Relaxed point defects in La2MgGeO6 (R-3)

Each is one defect in a periodic cell, named by the atoms that it adds and removes. Nearby atoms may have rearranged, and its site needn't be the most stable one. Unless it was free, the lattice is the bulk crystal's, which may come from another functional.

O in place of one Ge atom (Ge6La14Mg7O43, charge -5, atomic moments summing to 0.9 μB), loosely relaxed in r2SCAN:
70
Lattice="2.7603 7.9683 -4.4447 8.2809 1.5937 4.4447 5.5206 -6.3747 -4.4447" pbc="T T T"
O 7.008 -0.773 -5.859
La 8.27 1.654 -5.697
O 9.751 4.182 -5.697
O 9.866 -1.048 -5.638
O 7.098 3.744 -5.606
O 10.818 1.501 -5.493
O 5.39 1.433 -5.417
Mg 5.443 3.26 -4.457
Mg 11.097 3.252 -4.476
Mg 8.285 -1.581 -4.442
O 8.119 0.488 -3.907
O 14.037 0.259 -3.549
O 5.645 5.062 -3.514
La 8.214 -4.766 -3.369
O 5.741 -4.602 -3.426
O 9.653 -3.014 -3.448
O 3.801 2.715 -3.352
La 13.788 4.783 -3.375
O 11.354 4.923 -3.352
O 6.597 -2.097 -3.34
O 9.718 2.72 -3.25
O 15.015 2.716 -3.268
La 2.745 4.837 -3.336
O 6.629 7.537 -3.295
O 3.945 -2.65 -3.213
O 12.127 -1.976 -3.2
La 10.728 0.369 -3.183
O 12.402 2.357 -3.184
O 3.983 7.057 -3.2
La 5.84 0.31 -3.127
O 6.541 2.54 -3.072
La 8.199 4.344 -3.129
O 9.456 6.82 -3.126
O 8.984 -0.874 -2.769
Ge 11.058 -3.174 -2.214
Ge 5.489 -3.135 -2.23
Ge 2.766 1.621 -2.199
Ge 13.817 1.606 -2.231
Ge 5.503 6.409 -2.232
Ge 11.023 6.38 -2.177
O 12.624 0.508 -1.254
O 7.025 5.805 -1.322
O 12.581 5.837 -1.266
O 9.902 -4.292 -1.166
O 4.3 1.143 -1.152
La 8.284 7.94 -1.173
O 12.526 -3.65 -1.118
O 5.215 -1.691 -1.071
La 2.788 -1.576 -1.144
La 13.795 -1.548 -1.109
O 1.664 0.534 -1.082
La 11.056 3.157 -1.101
O 9.955 5.286 -1.055
O 10.678 -1.783 -0.958
O 7.027 0.424 -1.022
O 9.963 1.152 -1.027
O 2.45 3.075 -1.043
La 5.605 3.233 -1.012
O 10.759 7.828 -0.989
La 8.116 -1.597 -0.877
O 7.988 3.279 -0.931
Mg 11.1 0.018 0.037
Mg 5.489 -0.029 0.085
Mg 8.215 4.893 0.079
La 8.336 1.658 0.714
O 9.388 -0.492 1.182
O 5.984 1.634 1.188
O 11.396 1.723 1.171
O 9.487 3.797 1.302
Mg 8.276 1.628 4.375

La in place of one O atom (Ge7La15Mg7O41, charge +1), relaxed in r2SCAN:
70
Lattice="2.7603 7.9683 -4.4447 8.2809 1.5937 4.4447 5.5206 -6.3747 -4.4447" pbc="T T T"
Mg 8.274 1.567 -8.825
La 6.906 3.044 -6.196
O 11 1.536 -5.652
O 6.975 -0.52 -5.621
O 9.966 -0.988 -5.504
La 8.711 1.168 -5.377
O 5.105 1.521 -5.444
Mg 11.025 3.17 -4.47
Mg 8.267 -1.678 -4.415
Mg 5.213 3.189 -4.179
La 13.273 4.949 -3.813
O 6.677 7.346 -3.454
O 9.59 -2.746 -3.399
O 6.619 -2.138 -3.389
La 5.513 0.076 -3.364
O 6.819 2.159 -3.423
O 9.523 2.499 -3.364
O 14.825 2.651 -3.383
O 5.934 4.783 -3.365
La 8.295 -4.784 -3.307
O 3.801 -2.9 -3.321
La 11.164 0.005 -3.267
O 13.942 0.093 -3.28
La 8.425 4.76 -3.257
O 4.057 6.75 -3.262
O 5.923 -4.889 -3.156
O 8.539 0.009 -3.235
O 12.244 2.16 -3.209
O 3.743 2.665 -3.239
La 2.589 4.798 -3.246
O 11.055 4.743 -3.094
Ge 11.059 -3.185 -2.32
Ge 5.638 6.316 -2.298
Ge 13.744 1.642 -2.194
Ge 8.286 1.679 -2.244
Ge 2.683 1.612 -2.14
Ge 11.03 6.398 -2.148
Ge 5.793 -2.91 -1.926
O 10.737 -1.57 -1.322
O 5.391 -1.211 -1.318
O 8.116 3.269 -1.275
O 9.907 -4.281 -1.233
O 12.518 -3.647 -1.168
O 7.45 -3.393 -1.188
La 8.28 -1.258 -1.152
O 7.103 5.844 -1.235
O 12.685 5.857 -1.234
La 2.815 -1.531 -1.121
O 1.571 0.551 -1.07
O 12.605 0.592 -1.064
O 7.072 0.853 -1.105
O 9.722 1.091 -1.109
O 4.193 1.243 -1.069
O 2.315 3.161 -1.132
La 10.963 3.18 -1.071
La 8.308 7.96 -1.098
O 10.84 7.955 -1.144
La 5.588 3.199 -1.039
La 13.72 -1.595 -0.91
O 9.954 5.475 -0.911
Mg 11.032 0.034 0.041
Mg 5.515 0.113 0.039
Mg 8.298 4.794 0.035
O 9.367 -0.667 1.026
O 6.683 4.183 1.019
O 6.758 -1.042 1.237
La 8.29 1.606 1.206
O 11.325 1.632 1.243
O 5.878 1.656 1.152
O 9.492 3.635 1.175

La in place of one O atom (Ge7La15Mg7O41, charge +3), loosely relaxed in r2SCAN:
70
Lattice="2.7603 7.9683 -4.4447 8.2809 1.5937 4.4447 5.5206 -6.3747 -4.4447" pbc="T T T"
Mg 8.245 1.621 -8.846
O 9.897 -1.057 -5.658
O 7.009 -0.548 -5.65
La 8.549 1.249 -5.598
O 10.863 1.45 -5.543
O 5.225 1.604 -5.525
La 6.874 3.863 -5.517
O 9.865 4.417 -5.526
Mg 8.334 -1.634 -4.486
Mg 11.019 3.188 -4.458
Mg 5.106 3.031 -4.115
La 13.619 4.717 -3.641
O 6.832 2.154 -3.467
O 4.002 -2.862 -3.378
O 8.665 0.089 -3.375
O 5.982 4.774 -3.414
La 8.358 -4.821 -3.321
O 9.565 -2.705 -3.344
O 6.785 -1.927 -3.343
La 11.12 0.036 -3.326
La 5.485 0.06 -3.346
O 13.978 0.103 -3.316
O 14.962 2.634 -3.298
O 9.477 2.651 -3.31
La 2.602 4.846 -3.346
O 11.273 4.878 -3.27
O 4.124 6.821 -3.322
O 6.755 7.401 -3.27
O 12.311 2.204 -3.248
O 5.933 -4.867 -3.103
O 3.676 2.719 -3.136
La 8.551 4.913 -3.087
Ge 5.854 -3.038 -2.385
Ge 11.03 -3.182 -2.284
Ge 8.274 1.622 -2.298
Ge 5.627 6.291 -2.279
Ge 13.786 1.658 -2.202
Ge 11.141 6.413 -2.183
Ge 2.624 1.623 -2.142
O 7.01 0.607 -1.288
O 9.857 -4.234 -1.18
O 12.479 -3.699 -1.158
O 10.731 -1.639 -1.201
La 13.724 -1.576 -1.165
O 8.002 3.116 -1.16
O 7.07 5.806 -1.188
O 12.691 5.866 -1.156
O 5.095 -1.664 -1.11
La 2.665 -1.351 -1.099
La 8.337 -1.44 -1.125
O 1.45 0.581 -1.136
O 12.61 0.651 -1.095
O 9.701 1.041 -1.148
O 4.141 1.092 -1.104
La 10.987 3.09 -1.114
O 9.938 5.362 -1.076
O 10.796 7.873 -1.055
La 8.288 7.967 -1.124
O 2.288 3.068 -0.992
La 5.559 3.172 -1.012
Mg 5.509 -0.009 -0.025
Mg 11.051 -0.005 0.032
Mg 8.275 4.765 0.029
La 8.258 1.596 1.103
O 5.819 1.67 1.089
O 6.672 4.22 1.101
O 6.871 -0.966 1.192
O 9.481 -0.542 1.151
O 11.298 1.707 1.153
O 9.447 3.693 1.201

La in place of one O atom (Ge7La15Mg7O41, charge +5), loosely relaxed in r2SCAN:
70
Lattice="2.7603 7.9683 -4.4447 8.2809 1.5937 4.4447 5.5206 -6.3747 -4.4447" pbc="T T T"
Mg 8.248 1.631 -8.823
La 6.792 3.093 -5.993
O 6.976 -0.615 -5.603
O 9.131 3.854 -5.476
La 8.772 1.101 -5.407
O 11.024 1.408 -5.436
O 5.175 1.489 -5.327
Mg 8.323 -1.679 -4.466
Mg 10.94 3.174 -4.482
Mg 5.164 3.24 -4.073
La 13.338 4.797 -3.833
O 7.01 2.321 -3.632
O 11.063 5.002 -3.565
O 5.912 4.917 -3.54
La 8.324 -4.819 -3.408
O 5.8 -4.5 -3.425
O 9.668 -2.636 -3.432
O 14.036 0.257 -3.437
La 11.238 0.031 -3.261
La 5.518 0.142 -3.349
O 8.695 0.074 -3.315
La 2.624 4.837 -3.303
O 12.449 2.388 -3.246
La 8.439 4.858 -3.213
O 4.156 7.016 -3.239
O 6.799 7.428 -3.248
O 6.919 -1.924 -3.137
O 9.658 2.561 -3.148
O 4.006 -2.757 -3.02
O 3.829 2.729 -3.014
O 15.084 2.894 -2.962
Ge 11.029 -3.174 -2.326
Ge 5.748 -2.929 -2.341
Ge 8.31 1.665 -2.26
Ge 5.66 6.314 -2.294
Ge 2.67 1.592 -2.152
Ge 13.81 1.659 -2.17
Ge 11.067 6.415 -2.201
O 6.915 0.707 -1.391
O 9.643 -4.151 -1.318
O 4.353 5.33 -1.26
O 12.736 5.65 -1.332
La 13.765 -1.674 -1.168
O 10.751 -1.623 -1.174
O 1.418 0.532 -1.228
O 12.582 0.565 -1.188
O 7.997 3.125 -1.151
O 7.06 5.728 -1.226
La 8.241 7.982 -1.197
O 12.333 -3.827 -1.113
La 2.703 -1.482 -1.088
La 8.307 -1.278 -1.14
O 4.102 1.006 -1.071
La 10.986 3.112 -1.07
O 9.966 5.317 -1.149
O 5.295 -1.742 -1.009
O 9.591 0.97 -1.02
O 2.307 3.02 -0.955
La 5.555 3.177 -0.988
O 10.862 7.794 -0.926
Mg 5.515 0.019 -0.018
Mg 8.32 4.787 -0.018
Mg 11.064 0.029 0.067
O 5.824 1.711 1.044
La 8.281 1.621 1.137
O 11.352 1.734 1.1
O 9.514 -0.576 1.208
O 9.551 3.779 1.173
O 6.798 4.229 1.201
O 6.859 -0.84 1.252

La in place of one O atom (Ge7La15Mg7O41, charge -1), loosely relaxed in r2SCAN:
70
Lattice="2.7603 7.9683 -4.4447 8.2809 1.5937 4.4447 5.5206 -6.3747 -4.4447" pbc="T T T"
Mg 8.259 1.606 -8.866
O 9.809 -0.951 -5.558
O 10.726 1.535 -5.624
O 6.914 -0.44 -5.478
La 8.268 1.597 -5.502
La 6.716 4.788 -5.009
Mg 8.267 -1.59 -4.453
Mg 5.315 2.789 -4.423
Mg 11.139 3.125 -4.438
O 4.231 6.814 -3.462
O 3.971 -2.832 -3.433
O 9.617 -2.744 -3.386
O 6.731 -2.202 -3.363
La 11.026 -0.029 -3.36
O 6.782 1.978 -3.415
O 12.392 1.974 -3.418
O 6.075 -4.872 -3.328
La 8.454 -4.886 -3.255
La 5.46 -0.154 -3.325
O 9.539 2.474 -3.294
O 15.044 2.545 -3.266
O 3.865 2.672 -3.297
La 13.803 4.739 -3.346
La 2.785 4.861 -3.31
O 8.568 -0.03 -3.209
O 14.181 0.002 -3.214
O 11.286 4.765 -3.189
O 6.877 7.312 -3.123
La 8.598 4.799 -3.022
O 5.897 4.624 -2.898
Ge 8.228 1.561 -2.258
Ge 2.67 1.773 -2.258
Ge 5.922 -3.422 -2.21
Ge 11.049 -3.212 -2.205
Ge 13.787 1.535 -2.218
Ge 5.565 6.355 -2.168
Ge 11.119 6.397 -2.223
La 2.416 -1.113 -1.46
O 4.823 -1.16 -1.42
O 7.565 -3.698 -1.338
O 10.68 -1.627 -1.268
O 1.354 0.869 -1.254
O 2.352 3.344 -1.325
O 12.54 0.518 -1.204
O 6.999 0.658 -1.151
O 13.273 3.024 -1.218
O 7.993 3.145 -1.191
O 10.825 8.005 -1.233
O 10.009 -4.3 -1.087
O 12.492 -3.663 -1.066
La 8.319 -1.503 -1.118
O 9.639 1.049 -1.07
La 10.923 3.091 -1.107
La 5.497 3.195 -1.051
O 9.899 5.486 -1.068
O 12.608 5.924 -1.109
La 8.338 7.933 -1.072
La 13.764 -1.614 -1.03
O 4.02 1.272 -1.034
O 6.968 5.912 -0.93
Mg 11.032 -0.064 -0.064
Mg 5.471 -0.009 -0.007
Mg 8.27 4.81 0.082
O 6.925 -1.05 1.048
La 8.183 1.639 1.016
O 9.574 3.667 0.959
O 9.474 -0.611 1.066
O 11.284 1.736 1.057
O 6.737 4.112 1.147
O 5.813 1.601 1.174

La in place of one O atom (Ge7La15Mg7O41, charge -3), loosely relaxed in r2SCAN:
70
Lattice="2.7603 7.9683 -4.4447 8.2809 1.5937 4.4447 5.5206 -6.3747 -4.4447" pbc="T T T"
O 10.907 1.585 -5.656
O 6.967 -0.429 -5.572
La 8.337 1.656 -5.51
O 9.883 -0.78 -5.265
La 6.87 4.767 -4.585
Mg 5.28 2.832 -4.472
Mg 11.208 3.15 -4.452
Mg 8.26 -1.583 -4.445
O 4.113 -2.765 -3.694
O 3.717 2.526 -3.53
O 9.556 -2.785 -3.354
O 6.715 -2.241 -3.397
La 5.472 -0.152 -3.379
O 12.37 1.957 -3.428
O 14.967 2.543 -3.388
O 6.658 7.26 -3.369
La 8.314 -4.853 -3.3
O 5.924 -4.843 -3.329
La 10.976 0.008 -3.315
O 14.112 -0.017 -3.251
O 6.731 2.056 -3.341
O 9.559 2.343 -3.347
La 13.933 4.85 -3.262
La 2.799 4.851 -3.343
O 8.422 -0.057 -3.157
O 11.386 4.781 -3.172
O 4.024 6.922 -3.245
La 8.876 4.763 -2.965
O 5.208 4.615 -2.882
Ge 13.791 1.556 -2.269
Ge 2.687 1.721 -2.268
Ge 5.659 -3.353 -2.228
Ge 11.04 -3.207 -2.219
Ge 8.197 1.541 -2.224
Ge 5.495 6.363 -2.158
Ge 11.211 6.424 -2.175
O 4.88 -1.149 -1.486
O 7.533 -3.778 -1.355
O 2.481 3.365 -1.375
O 10.66 -1.599 -1.326
La 2.581 -1.215 -1.347
O 13.317 3.039 -1.261
O 12.587 -3.64 -1.208
O 12.557 0.586 -1.211
O 8.034 3.093 -1.15
O 7.054 5.829 -1.173
O 10.89 8.017 -1.192
La 8.246 -1.611 -1.139
La 13.814 -1.586 -1.102
O 7.029 0.644 -1.06
O 1.505 0.846 -1.112
O 9.663 1.008 -1.098
O 4.123 1.309 -1.118
La 10.955 3.023 -1.081
O 12.705 5.955 -1.114
La 8.304 7.96 -1.094
O 10.092 -4.223 -0.98
La 5.523 3.242 -1.043
O 10.032 5.478 -0.974
Mg 11.033 -0.059 -0.092
Mg 13.781 -4.754 0.004
Mg 5.459 -0.027 -0.014
Mg 8.258 4.779 0.051
O 6.642 4.141 1.045
O 9.55 -0.635 1.084
La 8.191 1.55 1.051
O 11.227 1.661 1.094
O 9.454 3.62 1.092
O 6.971 -0.968 1.17
O 5.756 1.553 1.223

La in place of one O atom (Ge7La15Mg7O41, charge +2, atomic moments summing to 0.7 μB), loosely relaxed in r2SCAN:
70
Lattice="2.7603 7.9683 -4.4447 8.2809 1.5937 4.4447 5.5206 -6.3747 -4.4447" pbc="T T T"
Mg 8.277 1.568 -8.815
La 6.837 2.991 -6.185
O 6.986 -0.502 -5.606
O 11.007 1.531 -5.646
O 9.972 -0.973 -5.493
La 8.748 1.139 -5.399
O 5.087 1.508 -5.442
Mg 11.033 3.174 -4.464
Mg 8.262 -1.683 -4.407
Mg 5.205 3.204 -4.153
O 6.861 2.174 -3.523
O 6.688 7.345 -3.45
O 9.59 -2.749 -3.401
O 6.612 -2.181 -3.395
La 5.517 0.081 -3.372
O 9.52 2.489 -3.407
La 8.283 -4.777 -3.298
O 3.833 -2.916 -3.31
La 11.174 0 -3.251
O 13.963 0.089 -3.269
O 3.739 2.638 -3.254
O 14.849 2.669 -3.336
O 5.947 4.771 -3.333
La 8.436 4.799 -3.257
O 4.071 6.733 -3.261
O 8.545 0.001 -3.239
O 12.262 2.15 -3.222
La 2.592 4.781 -3.249
O 11.086 4.753 -3.104
O 5.911 -4.962 -3.043
Ge 11.054 -3.184 -2.318
Ge 8.287 1.686 -2.272
Ge 5.66 6.309 -2.297
Ge 13.742 1.629 -2.19
Ge 11.048 6.403 -2.155
Ge 2.679 1.614 -2.137
Ge 5.736 -2.908 -1.951
O 10.712 -1.572 -1.314
O 5.378 -1.209 -1.332
O 8.114 3.282 -1.311
O 9.88 -4.256 -1.225
La 8.233 -1.265 -1.153
O 7.04 0.871 -1.161
O 2.325 3.189 -1.164
O 7.125 5.863 -1.228
O 12.727 5.857 -1.242
O 10.86 7.961 -1.153
O 12.5 -3.642 -1.143
O 7.358 -3.403 -1.135
La 2.805 -1.501 -1.102
O 12.606 0.579 -1.065
O 9.71 1.098 -1.117
O 4.179 1.254 -1.054
La 10.96 3.181 -1.071
La 8.308 7.974 -1.101
La 13.736 -1.597 -0.951
O 1.554 0.594 -1.041
La 5.586 3.203 -1.024
O 9.962 5.482 -0.928
Mg 11.033 0.036 0.045
Mg 5.508 0.124 0.029
Mg 8.301 4.794 0.028
La 10.531 -3.005 0.614
O 9.379 -0.679 1.015
O 6.689 4.185 1.034
O 6.777 -1.028 1.222
La 8.296 1.605 1.199
O 5.884 1.651 1.169
O 9.488 3.631 1.17
O 11.311 1.617 1.267

La in place of one O atom (Ge7La15Mg7O41, charge +4, atomic moments summing to 0.9 μB), loosely relaxed in r2SCAN:
70
Lattice="2.7603 7.9683 -4.4447 8.2809 1.5937 4.4447 5.5206 -6.3747 -4.4447" pbc="T T T"
Mg 8.246 1.622 -8.828
La 6.877 3.122 -5.981
O 6.974 -0.604 -5.596
O 9.378 3.887 -5.499
La 8.793 1.127 -5.39
O 11.056 1.373 -5.411
O 5.146 1.482 -5.306
Mg 8.305 -1.679 -4.453
Mg 10.987 3.174 -4.467
Mg 5.159 3.217 -4.106
La 13.389 4.86 -3.818
O 7.009 2.294 -3.607
O 5.929 4.901 -3.55
O 5.801 -4.556 -3.451
O 11.095 5.002 -3.526
La 8.27 -4.802 -3.375
O 9.647 -2.671 -3.44
La 5.502 0.112 -3.351
O 14.025 0.263 -3.438
O 8.691 0.053 -3.31
La 2.61 4.841 -3.299
O 3.98 -2.672 -3.195
La 11.237 0.034 -3.236
O 12.447 2.405 -3.238
La 8.463 4.837 -3.238
O 4.151 6.997 -3.227
O 6.778 7.453 -3.241
O 6.871 -1.959 -3.143
O 9.659 2.543 -3.149
O 3.829 2.76 -3
O 15.076 2.879 -2.979
Ge 11.019 -3.18 -2.326
Ge 5.69 -2.953 -2.306
Ge 8.302 1.649 -2.253
Ge 5.67 6.297 -2.303
Ge 13.806 1.682 -2.169
Ge 11.068 6.415 -2.189
Ge 2.666 1.603 -2.148
O 6.917 0.683 -1.38
O 9.687 -4.169 -1.307
O 4.358 5.325 -1.252
O 7.087 5.71 -1.261
O 12.727 5.677 -1.328
O 10.703 -1.615 -1.209
O 1.431 0.505 -1.236
O 12.568 0.577 -1.207
La 8.245 7.983 -1.181
O 12.353 -3.799 -1.125
La 13.74 -1.662 -1.119
La 2.719 -1.496 -1.107
La 8.262 -1.332 -1.134
O 4.102 1.019 -1.075
O 7.997 3.116 -1.145
La 10.989 3.109 -1.071
O 9.958 5.309 -1.146
O 5.282 -1.703 -0.994
O 9.585 0.967 -1.025
O 2.287 3.023 -0.953
La 5.546 3.166 -0.996
O 10.838 7.797 -0.923
Mg 5.502 0.033 -0.002
Mg 11.041 0.045 0.049
Mg 8.315 4.787 -0.011
O 5.845 1.712 1.044
La 8.284 1.632 1.131
O 11.341 1.759 1.088
O 9.485 -0.549 1.21
O 9.545 3.787 1.181
O 6.775 4.241 1.192
O 6.839 -0.867 1.26

La in place of one O atom (Ge7La15Mg7O41, charge -2, atomic moments summing to 0.6 μB), loosely relaxed in r2SCAN:
70
Lattice="2.7603 7.9683 -4.4447 8.2809 1.5937 4.4447 5.5206 -6.3747 -4.4447" pbc="T T T"
O 10.952 1.62 -5.707
O 6.982 -0.416 -5.581
La 8.366 1.65 -5.524
O 9.869 -0.725 -5.26
Mg 11.201 3.162 -4.463
La 6.884 4.75 -4.53
Mg 8.26 -1.583 -4.442
Mg 5.229 2.869 -4.427
O 4.101 -2.776 -3.657
O 3.666 2.515 -3.546
O 6.603 7.187 -3.464
O 6.69 -2.263 -3.423
La 5.497 -0.132 -3.369
O 12.347 1.974 -3.395
O 6.732 2.078 -3.365
O 9.559 2.327 -3.376
O 14.953 2.528 -3.422
O 5.893 -4.871 -3.305
La 8.304 -4.84 -3.314
O 9.554 -2.777 -3.347
La 10.982 0.004 -3.308
La 13.906 4.821 -3.302
La 2.773 4.853 -3.324
O 14.072 -0.022 -3.229
O 11.4 4.785 -3.163
O 3.989 6.912 -3.212
O 8.393 -0.061 -3.149
O 5.191 4.59 -2.871
La 8.905 4.756 -2.938
Ge 5.621 -3.333 -2.275
Ge 13.793 1.573 -2.259
Ge 2.674 1.708 -2.26
Ge 11.038 -3.209 -2.22
Ge 8.201 1.551 -2.233
Ge 5.487 6.362 -2.166
Ge 11.221 6.43 -2.171
O 4.971 -1.233 -1.479
O 7.534 -3.726 -1.355
La 2.61 -1.229 -1.374
O 2.492 3.348 -1.355
O 10.696 -1.595 -1.32
O 13.387 3.114 -1.29
O 12.598 -3.647 -1.225
O 12.577 0.637 -1.156
O 4.142 1.265 -1.153
O 8.056 3.1 -1.158
O 7.053 5.841 -1.184
O 10.905 8.015 -1.202
La 8.266 -1.589 -1.133
La 13.81 -1.588 -1.116
O 7.017 0.683 -1.059
O 1.53 0.822 -1.077
O 9.672 1.002 -1.117
La 10.974 3.005 -1.087
O 12.742 5.971 -1.131
La 8.301 7.966 -1.08
La 5.528 3.224 -1.035
O 10.049 5.484 -0.958
O 10.105 -4.191 -0.94
Mg 11.04 -0.054 -0.083
Mg 13.79 -4.767 -0.005
Mg 5.459 -0.041 -0.015
Mg 8.256 4.775 0.053
La 8.177 1.551 1.05
O 6.631 4.12 1.023
O 9.54 -0.631 1.068
O 11.221 1.655 1.101
O 9.422 3.615 1.134
O 6.964 -0.971 1.169
O 5.712 1.529 1.248

La in place of one Mg atom (Ge7La15Mg6O42, charge +1), relaxed in r2SCAN:
70
Lattice="2.7603 7.9683 -4.4447 8.2809 1.5937 4.4447 5.5206 -6.3747 -4.4447" pbc="T T T"
O 7.003 -0.497 -5.622
O 10.727 1.537 -5.631
O 7.102 3.743 -5.631
O 9.922 -1.049 -5.512
O 5.167 1.492 -5.513
O 9.742 4.339 -5.504
La 8.281 1.593 -5.411
Mg 8.283 -1.581 -4.45
Mg 5.532 3.177 -4.449
Mg 11.027 3.181 -4.449
La 8.424 -4.753 -3.328
O 6.009 -4.545 -3.265
O 4.053 -2.672 -3.305
O 9.54 -2.691 -3.324
O 6.702 -2.051 -3.269
La 5.517 0.04 -3.326
La 11.009 -0.026 -3.325
O 8.579 0.079 -3.318
O 14.092 0.058 -3.297
O 12.228 2.042 -3.277
O 6.827 2.09 -3.327
O 3.952 2.646 -3.312
O 9.445 2.603 -3.318
O 14.733 2.689 -3.266
La 2.716 4.64 -3.329
O 5.92 4.78 -3.267
La 8.32 4.762 -3.324
O 11.363 4.817 -3.314
La 13.702 4.887 -3.326
O 4.109 6.626 -3.275
O 6.707 7.387 -3.298
Ge 5.553 -3.128 -2.195
Ge 11.003 -3.128 -2.247
Ge 2.832 1.595 -2.249
Ge 8.28 1.593 -2.222
Ge 13.731 1.591 -2.195
Ge 5.557 6.314 -2.195
Ge 11.008 6.31 -2.249
O 12.445 -3.432 -1.158
O 10.635 -1.59 -1.181
O 1.834 0.496 -1.176
O 4.335 1.143 -1.167
O 9.858 5.231 -1.177
O 10.548 7.721 -1.173
O 9.852 -4.203 -1.147
La 2.858 -1.704 -1.116
O 5.2 -1.631 -1.131
La 8.241 -1.579 -1.117
La 13.846 -1.453 -1.116
O 12.61 0.54 -1.131
O 7.117 0.581 -1.125
O 9.734 1.097 -1.117
O 2.469 3.127 -1.147
O 7.981 3.104 -1.123
La 11.045 3.148 -1.119
La 5.551 3.209 -1.116
O 7.022 5.873 -1.122
O 12.508 5.857 -1.138
La 8.136 7.937 -1.115
Mg 5.534 0.004 0.007
Mg 11.029 0.008 0.006
Mg 8.278 4.765 0.006
La 8.281 1.591 0.963
O 6.818 -1.155 1.06
O 11.396 1.694 1.068
O 6.64 4.233 1.071
O 9.458 -0.555 1.191
O 5.838 1.648 1.193
O 9.559 3.681 1.179
La 8.281 1.591 4.438

La in place of one Ge atom (Ge6La15Mg7O42, charge -1), loosely relaxed in r2SCAN:
70
Lattice="2.7603 7.9683 -4.4447 8.2809 1.5937 4.4447 5.5206 -6.3747 -4.4447" pbc="T T T"
O 9.826 -1.069 -5.695
La 8.262 1.603 -5.659
O 7.04 -0.43 -5.563
O 10.639 1.548 -5.582
O 7.131 3.693 -5.575
Mg 8.284 -1.658 -4.488
Mg 5.462 3.213 -4.493
Mg 11.092 3.222 -4.491
O 9.6 -2.838 -3.384
O 6.421 1.986 -3.409
O 12.364 2.052 -3.355
O 3.817 2.657 -3.361
La 13.835 4.759 -3.355
O 11.458 4.934 -3.36
La 8.243 -4.804 -3.346
O 5.779 -4.746 -3.306
O 4.023 -2.725 -3.282
O 6.652 -2.188 -3.346
O 8.861 -0.284 -3.312
La 5.453 -0.08 -3.304
La 11.138 -0.031 -3.298
O 14.154 0.048 -3.26
O 15.017 2.583 -3.319
O 9.6 3.03 -3.338
La 2.764 4.816 -3.349
O 5.828 4.88 -3.323
La 8.248 4.877 -3.302
O 4.051 6.913 -3.326
O 6.676 7.436 -3.269
O 12.254 -2.12 -3.187
O 3.093 -0.002 -3.168
O 9.507 6.875 -3.187
Ge 5.507 -3.209 -2.211
Ge 11.054 -3.215 -2.235
Ge 2.736 1.592 -2.235
La 8.282 1.596 -2.244
Ge 13.824 1.592 -2.213
Ge 5.502 6.399 -2.205
Ge 11.056 6.397 -2.234
O 7.051 -3.691 -1.254
O 13.466 3.191 -1.289
O 9.883 -4.254 -1.174
O 2.409 3.134 -1.185
O 12.537 5.918 -1.159
O 12.508 -3.728 -1.117
O 5.119 -1.734 -1.091
La 8.311 -1.682 -1.138
O 10.73 -1.698 -1.116
La 2.724 -1.57 -1.093
La 13.801 -1.636 -1.1
O 6.991 0.2 -1.065
O 12.75 0.527 -1.08
O 1.55 0.6 -1.124
O 4.199 1.124 -1.096
O 10.145 1.187 -1.066
La 5.419 3.21 -1.14
La 11.106 3.265 -1.146
O 7.694 3.438 -1.106
O 9.908 5.37 -1.102
O 6.962 6.014 -1.066
O 10.777 7.93 -1.139
La 8.319 7.988 -1.096
Mg 5.471 -0.033 0.048
Mg 11.095 -0.025 0.045
Mg 8.275 4.838 0.043
O 9.429 -0.496 1.132
O 5.911 1.634 1.147
O 9.522 3.616 1.118
La 8.284 1.584 1.192
Mg 8.281 1.592 4.441

Mg in place of one O atom (Ge7La14Mg8O41, charge +2), loosely relaxed in r2SCAN:
70
Lattice="2.7603 7.9683 -4.4447 8.2809 1.5937 4.4447 5.5206 -6.3747 -4.4447" pbc="T T T"
O 7.027 -0.502 -5.607
O 10.748 1.422 -5.517
O 5.194 1.496 -5.545
La 8.332 1.526 -5.536
Mg 6.459 4.676 -5.533
Mg 8.288 -1.6 -4.461
Mg 11.063 3.137 -4.445
Mg 16.488 3.203 -4.414
Mg 5.37 2.97 -4.283
La 13.712 4.679 -3.473
O 5.982 4.835 -3.54
O 5.937 -4.757 -3.377
O 8.623 0.056 -3.36
La 8.364 -4.725 -3.283
O 9.57 -2.643 -3.292
O 6.656 -2.152 -3.295
La 5.484 -0.099 -3.309
La 11.068 -0.01 -3.343
O 14.058 0.079 -3.323
O 6.794 2.027 -3.346
O 9.441 2.627 -3.333
O 14.955 2.606 -3.301
O 3.856 2.698 -3.259
La 2.708 4.836 -3.313
O 11.317 4.862 -3.313
O 4.075 6.894 -3.325
O 6.678 7.472 -3.274
O 12.298 2.104 -3.238
La 8.442 4.822 -3.23
O 3.924 -2.785 -3.138
Ge 8.274 1.567 -2.265
Ge 2.7 1.697 -2.25
Ge 5.57 6.345 -2.273
Ge 5.701 -3.336 -2.218
Ge 11.047 -3.194 -2.245
Ge 13.788 1.576 -2.192
Ge 11.131 6.395 -2.215
O 4.404 5.247 -1.265
O 12.786 5.885 -1.254
O 9.913 -4.29 -1.151
O 7.242 -3.675 -1.22
O 12.495 -3.749 -1.18
O 7.064 0.53 -1.191
O 1.389 0.744 -1.212
O 9.75 1.041 -1.181
O 7.992 3.092 -1.158
O 7.066 5.805 -1.243
O 10.763 -1.7 -1.113
La 13.786 -1.65 -1.1
La 8.345 -1.537 -1.107
La 2.511 -1.108 -1.101
O 12.657 0.527 -1.066
O 4.113 1.06 -1.133
La 5.541 3.147 -1.075
La 11.008 3.117 -1.114
O 2.404 3.158 -1.126
O 9.988 5.362 -1.097
La 8.328 7.928 -1.127
O 10.867 7.884 -1.08
O 5.072 -1.743 -1.033
Mg 5.493 -0.038 -0.002
Mg 11.044 -0.04 0.042
Mg 8.291 4.786 -0.002
La 8.219 1.627 1.033
O 5.785 1.692 1.049
O 9.403 -0.503 1.102
O 11.283 1.697 1.145
O 9.54 3.717 1.088
O 6.695 4.208 1.116
O 6.805 -1.027 1.225
